Relaxed point defects in Zn2SnSe4 (I-4)

Each is one defect in a periodic cell, named by the atoms that it adds and removes. Nearby atoms may have rearranged, and its site needn't be the most stable one. Unless it was free, the lattice is the bulk crystal's, which may come from another functional.

Zn in place of one Se atom (Se31Sn8Zn17, charge +2), relaxed in r2SCAN:
56
Lattice="-11.2507 0 0 0 -11.2507 0 -5.6253 -5.6253 11.3447" pbc="T T T"
Zn -5.66 -5.594 0.03
Sn -2.844 -2.828 0.037
Se -9.806 -6.833 1.549
Se -1.447 -4.353 1.527
Se -9.98 -1.371 1.497
Se -7.071 -9.868 1.551
Se -1.528 -9.919 1.564
Se -4.236 -6.907 1.574
Se -7.103 -4.316 1.597
Se -4.193 -1.272 1.578
Zn -11.605 -8.06 2.484
Zn -5.582 -2.842 2.805
Zn -8.464 -11.358 2.881
Zn -5.603 -8.37 2.991
Zn -11.401 -2.891 3.013
Se -12.763 -12.567 4.177
Se -4.112 -9.887 4.159
Se -12.839 -6.938 4.194
Se -7.186 -6.935 4.173
Se -9.74 -4.267 4.184
Se -4.103 -4.195 4.196
Se -7.107 -12.718 4.324
Sn -10.916 -11.02 5.312
Zn -14.005 -13.971 5.712
Zn -14.025 -8.476 5.746
Sn -11.27 -5.612 5.715
Sn -5.614 -5.554 5.721
Sn -5.56 -11.18 5.779
Zn -8.634 -14.115 5.887
Zn -8.138 -8.122 6.007
Se -12.501 -9.778 7.09
Se -10.042 -12.68 7.187
Se -4.285 -7.146 7.21
Se -4.252 -12.754 7.27
Se -7.026 -9.78 7.309
Se -9.935 -7.168 7.27
Se -12.641 -4.113 7.252
Se -7.038 -4.111 7.279
Zn -13.94 -11.217 8.412
Zn -8.578 -11.311 8.539
Zn -14.112 -5.625 8.502
Zn -8.486 -5.623 8.577
Se -15.641 -15.406 9.799
Se -10.053 -15.426 9.817
Se -12.546 -12.703 9.846
Se -6.985 -12.688 9.824
Se -15.535 -9.792 9.765
Se -10.013 -9.771 9.837
Se -12.585 -7.052 9.821
Se -6.955 -7.067 9.854
Zn -5.748 -16.764 11.309
Sn -14.165 -13.998 11.299
Sn -8.546 -14.034 11.327
Zn -5.65 -11.19 11.276
Sn -14.035 -8.48 11.32
Zn -11.224 -5.71 11.332

Zn in place of one Se atom (Se31Sn8Zn17, charge +4), relaxed in r2SCAN:
56
Lattice="-11.2507 0 0 0 -11.2507 0 -5.6253 -5.6253 11.3447" pbc="T T T"
Zn -5.656 -5.586 0.037
Sn -2.825 -2.785 0.014
Se -6.951 -9.798 1.452
Se -9.972 -1.337 1.452
Se -1.508 -9.907 1.553
Se -4.204 -6.875 1.556
Se -9.781 -6.817 1.559
Se -7.111 -4.305 1.579
Se -1.473 -4.306 1.559
Se -4.162 -1.244 1.562
Zn -11.618 -8.019 2.45
Zn -8.153 -11.52 2.53
Zn -5.562 -2.836 2.75
Zn -5.551 -8.318 2.996
Zn -11.33 -2.88 2.964
Se -12.836 -12.562 4.12
Se -4.096 -9.894 4.136
Se -9.751 -4.303 4.126
Se -4.096 -4.248 4.102
Se -12.834 -6.961 4.21
Se -7.165 -6.913 4.162
Se -7.077 -12.717 4.28
Zn -2.85 -8.454 5.706
Sn -11.269 -5.615 5.709
Sn -5.583 -5.557 5.694
Zn -8.521 -2.975 5.726
Zn -2.903 -2.847 5.688
Sn -5.569 -11.159 5.757
Sn -11.643 -11.682 6.113
Zn -8.066 -8.016 6.066
Se -4.281 -12.764 7.237
Se -4.267 -7.122 7.221
Se -12.642 -4.072 7.21
Se -9.774 -12.792 7.285
Se -12.635 -9.727 7.287
Se -6.989 -9.749 7.304
Se -9.933 -7.151 7.274
Se -6.993 -4.1 7.25
Zn -14.087 -5.594 8.511
Zn -14.163 -11.236 8.618
Zn -8.469 -5.597 8.56
Zn -8.464 -11.181 8.684
Se -15.642 -15.375 9.751
Se -10.021 -15.378 9.764
Se -12.589 -12.66 9.848
Se -6.942 -12.69 9.843
Se -15.666 -9.718 9.793
Se -10.023 -9.736 9.841
Se -12.567 -7.041 9.803
Se -6.937 -7.043 9.823
Zn -5.752 -16.714 11.26
Sn -14.19 -13.996 11.286
Sn -8.533 -14.026 11.326
Zn -5.674 -11.176 11.341
Sn -14.03 -8.481 11.285
Zn -11.169 -5.672 11.274

Zn in place of one Se atom (Se31Sn8Zn17, charge -2), loosely relaxed in r2SCAN:
56
Lattice="-11.2507 0 0 0 -11.2507 0 -5.6253 -5.6253 11.3447" pbc="T T T"
Sn -2.831 -2.791 0.022
Sn -2.609 -8.78 0.071
Zn -11.165 -11.156 0.205
Se -9.699 -6.629 1.335
Se -4.125 -7.008 1.457
Se -1.442 -4.363 1.467
Se -6.95 -4.338 1.525
Se -7.158 -9.912 1.582
Se -9.762 -1.451 1.566
Se -4.207 -1.256 1.554
Se -11.796 -10.031 2.255
Zn -5.596 -8.361 2.79
Zn -11.332 -2.878 2.875
Zn -5.622 -2.784 2.872
Zn -10.778 -7.951 3.023
Zn -9.782 -10.066 3.746
Se -4.126 -9.858 4.118
Se -7.109 -6.899 4.052
Se -12.88 -12.793 4.178
Se -7.176 -12.615 4.191
Se -12.681 -6.918 4.16
Se -4.152 -4.276 4.173
Se -9.759 -4.236 4.224
Zn -8.724 -8.395 5.192
Sn -11.065 -11.477 5.514
Zn -13.942 -8.498 5.638
Sn -5.667 -11.17 5.687
Sn -5.639 -5.676 5.692
Zn -2.904 -2.856 5.727
Zn -8.432 -14.067 5.792
Sn -11.283 -5.555 5.794
Se -7.277 -9.673 6.967
Se -12.508 -9.877 7.063
Se -9.835 -7.17 7.116
Se -4.31 -12.712 7.215
Se -4.212 -7.21 7.163
Se -9.926 -12.928 7.339
Se -6.992 -4.189 7.26
Se -12.749 -4.114 7.295
Zn -14.005 -11.23 8.43
Zn -8.491 -11.264 8.461
Zn -14.142 -5.683 8.57
Zn -8.554 -5.633 8.576
Se -6.991 -12.647 9.723
Se -15.541 -9.751 9.698
Se -10.126 -15.464 9.754
Se -12.521 -12.678 9.783
Se -9.965 -9.746 9.79
Se -12.575 -7.082 9.836
Se -15.622 -15.414 9.855
Se -6.932 -6.916 9.98
Zn -5.713 -11.206 11.124
Zn -11.29 -16.859 11.33
Sn -14.059 -14.001 11.316
Zn -11.132 -11.303 11.339
Sn -14.021 -8.538 11.343

Zn in place of one Se atom (Se31Sn8Zn17, charge +3, atomic moments summing to 0.6 μB), relaxed in r2SCAN:
56
Lattice="-11.2507 0 0 0 -11.2507 0 -5.6253 -5.6253 11.3447" pbc="T T T"
Zn -5.66 -5.597 0.021
Sn -2.836 -2.813 0.024
Se -6.972 -9.804 1.471
Se -9.971 -1.361 1.469
Se -1.517 -9.925 1.563
Se -4.214 -6.884 1.561
Se -9.794 -6.834 1.568
Se -7.103 -4.318 1.583
Se -1.462 -4.317 1.562
Se -4.188 -1.259 1.555
Zn -11.615 -8.05 2.47
Zn -8.183 -11.509 2.579
Zn -5.565 -2.849 2.776
Zn -5.562 -8.323 3.008
Zn -11.378 -2.87 3.02
Se -4.105 -9.89 4.145
Se -12.831 -12.57 4.158
Se -12.836 -6.967 4.212
Se -7.175 -6.916 4.175
Se -9.748 -4.276 4.166
Se -4.088 -4.219 4.153
Se -7.093 -12.731 4.304
Sn -11.232 -11.181 5.644
Zn -14.055 -14.033 5.713
Zn -14.096 -8.457 5.744
Sn -11.268 -5.624 5.715
Sn -5.601 -5.534 5.708
Sn -5.56 -11.179 5.761
Zn -8.607 -2.899 5.831
Zn -8.064 -8.055 6.067
Se -4.282 -12.782 7.247
Se -12.649 -9.732 7.238
Se -4.305 -7.119 7.223
Se -12.63 -4.102 7.24
Se -9.964 -12.737 7.259
Se -7.006 -9.791 7.311
Se -9.926 -7.17 7.274
Se -7.03 -4.098 7.262
Zn -14.079 -11.253 8.513
Zn -14.099 -5.614 8.502
Zn -8.522 -11.284 8.611
Zn -8.473 -5.615 8.566
Se -15.641 -15.394 9.777
Se -10.023 -15.392 9.778
Se -12.569 -12.687 9.836
Se -15.619 -9.77 9.784
Se -10.011 -9.766 9.833
Se -6.946 -7.063 9.837
Se -12.581 -7.047 9.814
Se -6.951 -12.692 9.854
Zn -5.753 -16.744 11.28
Sn -14.182 -13.986 11.283
Sn -8.533 -14.033 11.334
Zn -5.671 -11.18 11.336
Sn -14.034 -8.499 11.289
Zn -11.192 -5.685 11.281

Sn in place of one Se atom (Se31Sn9Zn16, charge -2), relaxed in r2SCAN:
56
Lattice="-11.2507 0 0 0 -11.2507 0 -5.6253 -5.6253 11.3447" pbc="T T T"
Sn -8.429 -8.359 0.012
Sn -2.78 -2.786 0.035
Sn -8.793 -2.754 0.082
Zn -11.216 -11.155 0.232
Se -9.881 -6.81 1.423
Se -6.975 -9.85 1.514
Se -1.598 -9.848 1.505
Se -4.152 -6.877 1.453
Se -7.08 -4.314 1.484
Se -1.263 -4.201 1.507
Se -4.216 -1.305 1.544
Se -9.776 -12.029 2.083
Zn -11.348 -8.35 2.706
Zn -5.657 -2.883 2.794
Zn -5.545 -8.348 2.851
Zn -11.231 -2.592 2.961
Sn -9.664 -9.919 3.793
Se -7.095 -6.948 4.125
Se -4.106 -4.316 4.095
Se -12.931 -12.678 4.22
Se -7.096 -12.656 4.195
Se -4.103 -9.866 4.178
Se -12.793 -6.956 4.16
Se -9.753 -4.202 4.156
Zn -8.205 -8.625 5.529
Sn -11.28 -11.239 5.608
Zn -8.475 -14.045 5.742
Sn -5.556 -11.313 5.719
Zn -14.022 -8.454 5.732
Sn -11.195 -5.676 5.678
Sn -5.597 -5.62 5.681
Zn -14.066 -2.954 5.682
Se -9.731 -7.253 7.071
Se -4.239 -12.909 7.208
Se -9.953 -12.802 7.249
Se -6.936 -9.796 7.239
Se -4.251 -7.135 7.228
Se -12.614 -4.203 7.218
Se -7.005 -4.142 7.221
Se -12.638 -9.79 7.255
Zn -14.056 -11.35 8.486
Zn -8.487 -11.281 8.461
Zn -8.415 -5.712 8.509
Zn -14.017 -5.695 8.601
Se -15.628 -9.939 9.568
Se -10.037 -15.554 9.729
Se -12.492 -12.715 9.807
Se -6.989 -12.722 9.759
Se -9.902 -9.752 9.799
Se -15.546 -15.455 9.895
Se -12.593 -7.172 9.855
Se -6.842 -7.002 9.937
Sn -8.559 -14.091 11.219
Zn -5.638 -11.195 11.166
Zn -11.282 -11.156 11.334
Zn -11.321 -5.731 11.307

Sn in place of one Zn atom (Se32Sn9Zn15, charge +2), relaxed in r2SCAN:
56
Lattice="-11.2507 0 0 0 -11.2507 0 -5.6253 -5.6253 11.3447" pbc="T T T"
Zn -5.626 -5.587 0.004
Zn -5.632 -0.024 0.009
Se -1.493 -9.993 1.47
Se -9.763 -6.883 1.47
Se -4.192 -6.907 1.545
Se -7.073 -4.326 1.543
Se -1.449 -4.318 1.541
Se -9.801 -1.304 1.54
Se -4.177 -1.299 1.54
Se -7.062 -9.968 1.555
Zn -5.629 -8.434 2.85
Zn -11.252 -2.809 2.84
Zn -5.627 -2.811 2.842
Sn -11.254 -8.438 2.857
Se -12.792 -12.608 4.114
Se -7.151 -12.6 4.129
Se -4.114 -9.892 4.13
Se -7.147 -6.97 4.123
Se -9.722 -4.258 4.126
Se -4.107 -4.271 4.138
Se -9.681 -9.955 4.2
Se -12.835 -6.909 4.178
Zn -2.843 -14.051 5.659
Sn -11.313 -11.346 5.744
Sn -5.621 -11.264 5.677
Zn -2.886 -8.496 5.718
Zn -8.362 -8.365 5.723
Sn -5.629 -5.618 5.68
Sn -11.193 -5.541 5.74
Zn -8.412 -2.816 5.661
Se -9.85 -12.794 7.22
Se -4.249 -12.763 7.218
Se -12.609 -9.724 7.21
Se -6.986 -9.744 7.211
Se -9.893 -7.154 7.215
Se -4.258 -7.135 7.216
Se -12.65 -4.086 7.212
Se -6.999 -4.114 7.214
Zn -14.074 -11.242 8.515
Zn -8.44 -11.239 8.517
Zn -14.066 -5.63 8.518
Zn -8.436 -5.627 8.514
Se -15.601 -15.407 9.79
Se -9.989 -15.444 9.794
Se -12.531 -12.671 9.807
Se -6.914 -12.71 9.796
Se -15.586 -9.785 9.798
Se -9.966 -9.793 9.791
Se -12.548 -7.07 9.804
Se -6.931 -7.079 9.806
Sn -13.982 -14.132 11.28
Sn -8.528 -13.999 11.275
Zn -5.701 -11.173 11.287
Sn -14.053 -8.437 11.34
Sn -8.456 -8.441 11.339
Zn -16.808 -5.695 11.288

One Zn vacancy (Se64Sn16Zn31, charge -2), relaxed in r2SCAN:
111
Lattice="11.2507 11.2507 0 -11.2507 11.2507 0 0 11.2507 11.3447" pbc="T T T"
Zn -5.63 5.631 0.002
Zn 0.001 5.604 0.003
Zn 5.616 5.631 0
Sn -2.815 8.45 0.009
Zn -0.007 11.256 0.001
Sn 2.821 14.076 0.009
Zn -0.014 16.914 0.002
Sn 8.486 14.018 0.078
Sn 2.772 19.756 0.085
Se 1.453 4.325 1.517
Se -1.448 6.927 1.538
Se 4.165 6.922 1.546
Se 1.426 9.948 1.53
Se 7.057 9.931 1.504
Se -4.199 9.956 1.531
Se -1.454 12.55 1.537
Se 4.172 12.544 1.54
Se 9.817 12.519 1.533
Se -7.085 12.572 1.518
Se -4.191 15.579 1.538
Se 1.419 15.571 1.529
Se 7.048 15.589 1.516
Se -1.476 18.185 1.519
Se 4.184 18.156 1.526
Se 1.405 21.23 1.525
Zn -0.05 2.793 2.749
Zn 5.636 8.442 2.815
Zn -5.637 14.053 2.818
Zn 5.653 14.061 2.823
Zn 0.054 19.693 2.753
Zn 5.605 19.676 2.822
Zn 0 8.434 2.851
Zn 0 14.056 2.851
Se 1.524 7 4.147
Se -4.115 12.622 4.135
Se 1.519 12.616 4.15
Se 7.182 12.598 4.09
Se -7.128 15.503 4.15
Se 9.762 15.513 4.14
Se -4.103 18.243 4.129
Se 1.514 18.223 4.128
Se 7.143 18.263 4.145
Se -1.481 21.098 4.131
Se 4.097 21.14 4.113
Se 1.504 23.896 4.115
Se -1.501 9.879 4.166
Se 4.136 9.874 4.15
Se -1.503 15.501 4.158
Se 4.131 15.475 4.161
Zn 8.439 14.068 5.637
Zn 2.798 19.689 5.639
Sn 0.002 22.513 5.643
Zn 2.803 8.466 5.684
Sn 0 11.264 5.708
Sn 5.642 11.285 5.662
Zn -2.818 14.059 5.68
Zn 2.806 14.061 5.707
Sn -5.624 16.892 5.676
Sn 0.02 16.874 5.691
Sn 5.627 16.887 5.674
Sn 11.235 16.901 5.687
Zn -2.805 19.699 5.665
Zn 8.429 19.701 5.703
Sn 5.612 22.497 5.661
Zn 2.785 25.317 5.667
Se 1.38 9.755 7.229
Se -1.422 12.743 7.217
Se 4.25 12.753 7.211
Se 1.338 15.327 7.249
Se -4.271 15.362 7.213
Se 7.004 15.361 7.192
Se -7.009 18.392 7.207
Se -1.39 18.378 7.201
Se 4.216 18.38 7.189
Se 9.881 18.416 7.237
Se -4.265 20.985 7.199
Se 1.356 20.986 7.192
Se 6.961 20.992 7.211
Se -1.383 24.012 7.185
Se 4.236 24.016 7.193
Se 1.359 26.622 7.211
Zn 2.816 16.843 8.52
Zn -2.807 16.861 8.531
Zn 8.43 16.889 8.518
Zn -2.812 22.495 8.495
Zn 2.81 22.494 8.494
Zn 2.806 28.132 8.53
Zn 8.443 22.441 8.59
Zn -8.456 22.549 8.599
Se 1.279 12.672 9.835
Se -1.314 15.429 9.828
Se 4.349 15.44 9.817
Se -4.317 18.324 9.815
Se 1.309 18.313 9.818
Se 6.919 18.301 9.832
Se -6.927 21.035 9.822
Se -1.293 21.058 9.806
Se 4.329 21.061 9.802
Se 9.979 21.064 9.79
Se -4.311 23.931 9.823
Se 1.314 23.938 9.822
Se 6.942 23.963 9.835
Se -1.289 26.685 9.804
Se 4.337 26.675 9.798
Se 1.334 29.571 9.844
Sn 2.759 14.035 11.272
Sn 2.817 19.695 11.343
Sn 8.493 19.744 11.267
Zn -5.666 22.501 11.343
Zn 5.644 22.513 11.34
Sn -2.812 25.332 11.343

Zn in place of one Sn atom (Se64Sn15Zn33, charge -2), relaxed in r2SCAN:
112
Lattice="11.2507 11.2507 0 -11.2507 11.2507 0 0 11.2507 11.3447" pbc="T T T"
Sn -2.794 2.815 0.019
Zn -5.632 5.636 0.001
Zn 0.002 5.627 0.007
Sn -8.443 14.075 0.024
Zn -0.02 16.884 0.003
Sn -2.809 19.696 0.019
Sn 2.798 19.713 0.017
Zn -0.009 22.508 0.038
Se 1.401 4.311 1.538
Se -1.464 6.925 1.533
Se 4.167 6.926 1.532
Se -4.201 9.947 1.527
Se 1.422 9.952 1.514
Se 7.046 9.957 1.531
Se -7.08 12.535 1.541
Se -1.45 12.543 1.517
Se 4.171 12.552 1.534
Se -4.199 15.566 1.524
Se 1.434 15.576 1.527
Se 7.049 15.575 1.529
Se -1.439 18.181 1.54
Se 4.171 18.177 1.537
Se 9.794 12.549 1.567
Se 1.416 21.193 1.559
Zn 0.003 8.425 2.825
Zn -5.635 14.054 2.839
Zn -0.007 14.06 2.822
Zn -5.623 19.681 2.84
Zn 5.622 19.687 2.85
Zn 5.626 14.056 2.851
Zn -0.073 19.741 2.943
Zn 0.06 25.243 2.945
Se 1.518 6.996 4.139
Se -1.498 9.872 4.147
Se 4.122 9.884 4.148
Se -4.104 12.61 4.131
Se 1.519 12.623 4.129
Se 7.151 12.63 4.131
Se 9.747 15.504 4.143
Se 1.52 18.248 4.132
Se 7.142 18.236 4.136
Se -4.098 18.257 4.137
Se -7.14 15.48 4.158
Se -1.498 15.495 4.156
Se 4.126 15.511 4.152
Se 4.117 21.113 4.153
Se -1.468 21.207 4.188
Se 1.477 23.794 4.183
Sn -5.626 16.886 5.646
Zn -2.754 19.791 5.61
Zn 2.729 25.224 5.62
Zn 2.812 8.443 5.67
Sn 0.002 11.264 5.674
Zn -2.833 14.068 5.67
Zn 2.807 14.078 5.673
Sn 0.003 16.91 5.676
Sn 5.627 16.887 5.703
Zn 8.428 19.686 5.672
Zn 2.706 19.765 5.732
Sn -5.601 22.512 5.672
Zn -0.001 22.51 5.674
Sn 5.603 22.517 5.674
Zn -2.722 25.251 5.726
Sn -0.001 28.118 5.676
Se 1.358 9.738 7.21
Se -1.389 12.761 7.203
Se 4.236 12.759 7.194
Se 6.999 15.347 7.198
Se -4.276 15.364 7.205
Se 1.348 15.358 7.207
Se -7.003 18.387 7.195
Se -1.4 18.396 7.196
Se 4.223 18.398 7.194
Se 9.873 18.392 7.2
Se -4.266 20.984 7.208
Se 1.282 21.03 7.17
Se 6.986 20.99 7.202
Se -1.303 23.98 7.151
Se 4.24 24.019 7.205
Se 1.365 26.608 7.21
Zn 2.758 22.43 8.4
Zn -2.747 22.562 8.392
Zn -8.443 16.871 8.491
Zn -2.812 16.874 8.492
Zn 2.812 16.873 8.501
Zn -8.434 22.499 8.517
Zn 8.434 22.49 8.516
Zn -2.811 28.11 8.497
Se 1.308 12.682 9.835
Se -1.297 15.435 9.806
Se 4.325 15.426 9.808
Se -4.31 18.314 9.821
Se 1.304 18.306 9.818
Se 6.944 18.31 9.82
Se -6.916 21.051 9.806
Se -1.289 21.06 9.766
Se 4.327 21.073 9.799
Se 9.96 21.06 9.821
Se -4.299 23.914 9.811
Se 1.325 23.933 9.792
Se 6.94 23.947 9.823
Se -1.281 26.683 9.797
Se 4.332 26.689 9.805
Se 1.315 29.562 9.824
Zn 5.617 16.879 11.343
Sn -2.797 19.723 11.328
Sn 2.817 19.704 11.328
Zn -5.628 22.521 11.34
Zn -0.005 22.506 11.303
Zn 5.614 22.498 11.338
Sn -2.813 25.32 11.324
Sn 2.807 25.313 11.332
